Relaxed structures: R-3m Bi4Te3(10-14) on R-3m Bi2Te2Se(0001)

1 cell of Bi4Te3(10-14) on 4 of Bi2Te2Se(0001), with [1-210] along [1-210]; the film is strained by −1.4% and −3.3% in the plane and +0.9% along its normal. The learned potential PET-MAD placed the film on the substrate, for up to three pairs of terminations. DFT then relaxed up to 6 Å on each side of the interface, with the rest of the substrate held and the rest of the film rigid, and the same atoms of each slab alone.

The interface (52 Bi, 12 Se and 45 Te atoms), relaxed in r2SCAN+rVV10:
109
Lattice="4.3063 0 0 0 14.9175 0 0 0 69.12" pbc="T T F"
Te 0.008 0.005 7.081
Te 2.162 3.734 7.081
Te 0.008 7.463 7.081
Te 2.162 11.193 7.081
Bi 2.159 1.248 8.836
Bi 0.006 4.977 8.836
Bi 2.159 8.707 8.836
Bi 0.006 12.436 8.836
Se 0.005 2.49 10.687
Se 2.158 6.219 10.687
Se 0.005 9.948 10.687
Se 2.158 13.678 10.687
Bi 0 0 12.524
Bi 2.153 3.729 12.524
Bi 0 7.459 12.524
Bi 2.153 11.188 12.524
Te 2.153 1.243 14.282
Te 0 4.973 14.282
Te 2.153 8.702 14.282
Te 0 12.431 14.282
Te 0 2.486 17.387
Te 2.153 6.216 17.387
Te 0 9.945 17.387
Te 2.153 13.674 17.387
Bi 0 0 19.145
Bi 2.153 3.729 19.145
Bi 0 7.459 19.145
Bi 2.153 11.188 19.145
Se 2.153 1.243 20.992
Se 0 4.973 20.992
Se 2.153 8.702 20.992
Se 0 12.431 20.992
Bi 0 2.486 22.838
Bi 2.153 6.216 22.838
Bi 0 9.945 22.838
Bi 2.153 13.674 22.838
Te 0 0 24.597
Te 2.153 3.729 24.597
Te 0 7.459 24.597
Te 2.153 11.188 24.597
Te 2.153 1.243 27.702
Te 0 4.973 27.702
Te 2.153 8.702 27.702
Te 0 12.431 27.702
Bi 0 2.486 29.46
Bi 2.153 6.216 29.46
Bi 0 9.945 29.46
Bi 2.153 13.674 29.46
Se 2.152 3.771 31.338
Se 4.306 7.431 31.321
Se 2.152 11.124 31.271
Se 4.306 14.91 31.297
Bi 2.152 1.278 33.088
Bi 4.305 12.406 33.087
Bi 4.305 4.989 33.214
Bi 2.151 8.694 33.22
Te 2.152 13.686 34.761
Te 4.305 2.441 34.92
Te 2.151 6.215 35.003
Te 4.305 9.97 35.01
Bi 2.148 11.414 37.431
Te 4.302 13.781 37.73
Bi 2.147 1.018 38.276
Te 4.3 3.477 38.742
Bi 2.147 5.736 39.343
Te 4.3 7.856 39.938
Bi 2.146 10.582 40.311
Bi 4.299 12.653 40.911
Te 2.146 0.506 41.166
Bi 4.299 2.646 41.735
Te 2.146 4.974 42.28
Bi 4.299 7.336 42.961
Te 2.146 9.402 43.633
Bi 4.299 12.156 43.908
Bi 2.146 14.159 44.604
Te 4.299 1.992 44.88
Bi 2.149 4.058 45.543
Te 4.299 6.343 46.087
Bi 2.146 8.63 46.62
Te 4.299 10.696 47.293
Bi 2.146 13.45 47.568
Bi 4.299 0.535 48.263
Te 2.146 3.286 48.539
Bi 4.302 5.351 49.202
Te 2.146 7.637 49.746
Bi 4.299 9.923 50.279
Te 2.146 11.989 50.952
Bi 4.299 14.743 51.227
Bi 2.146 1.828 51.923
Te 4.299 4.579 52.199
Bi 2.149 6.645 52.862
Te 4.299 8.931 53.406
Bi 2.146 11.217 53.939
Te 4.299 13.283 54.612
Bi 2.146 1.119 54.887
Bi 4.299 3.122 55.582
Te 2.146 5.873 55.858
Bi 4.302 7.938 56.521
Te 2.146 10.297 57.098
Bi 4.294 12.626 57.634
Te 2.143 14.779 58.161
Bi 4.292 2.546 58.535
Bi 2.14 4.568 59.248
Te 4.29 7.453 59.606
Bi 2.128 9.522 60.096
Te 4.294 11.995 60.821
Bi 2.132 14.185 61.044
Bi 2.126 3.626 62.115
Te 4.286 1.53 62.156

The strained slab of R-3m Bi4Te3(10-14) alone (28 Bi and 21 Te atoms), relaxed in r2SCAN+rVV10:
49
Lattice="4.3063 0 0 0 14.9175 0 0 0 38.4" pbc="T T F"
Bi 2.135 11.449 6.803
Te 4.293 13.652 6.889
Bi 2.139 0.888 7.846
Te 4.296 3.191 8.124
Bi 2.141 5.534 8.922
Te 4.296 7.651 9.334
Bi 2.142 10.55 9.67
Bi 4.296 12.566 10.384
Te 2.142 0.328 10.726
Bi 4.295 2.462 11.268
Te 2.143 4.809 11.83
Bi 4.296 7.178 12.414
Te 2.143 9.245 13.087
Bi 4.296 11.999 13.362
Bi 2.143 14.001 14.058
Te 4.296 1.835 14.334
Bi 2.146 3.9 14.997
Te 4.296 6.186 15.541
Bi 2.143 8.472 16.074
Te 4.297 10.538 16.746
Bi 2.143 13.292 17.021
Bi 4.296 0.377 17.717
Te 2.143 3.128 17.993
Bi 4.299 5.194 18.656
Te 2.143 7.48 19.2
Bi 4.296 9.766 19.733
Te 2.143 11.832 20.406
Bi 4.296 14.586 20.681
Bi 2.143 1.671 21.377
Te 4.296 4.422 21.652
Bi 2.146 6.487 22.316
Te 4.296 8.773 22.86
Bi 2.143 11.059 23.392
Te 4.297 13.125 24.065
Bi 2.143 0.962 24.34
Bi 4.296 2.964 25.036
Te 2.143 5.715 25.312
Bi 4.299 7.781 25.975
Te 2.144 10.14 26.552
Bi 4.291 12.469 27.088
Te 2.14 14.622 27.615
Bi 4.289 2.389 27.989
Bi 2.137 4.41 28.702
Te 4.287 7.296 29.06
Bi 2.125 9.365 29.549
Te 4.291 11.838 30.274
Bi 2.129 14.028 30.498
Te 4.283 1.372 31.609
Bi 2.123 3.469 31.569
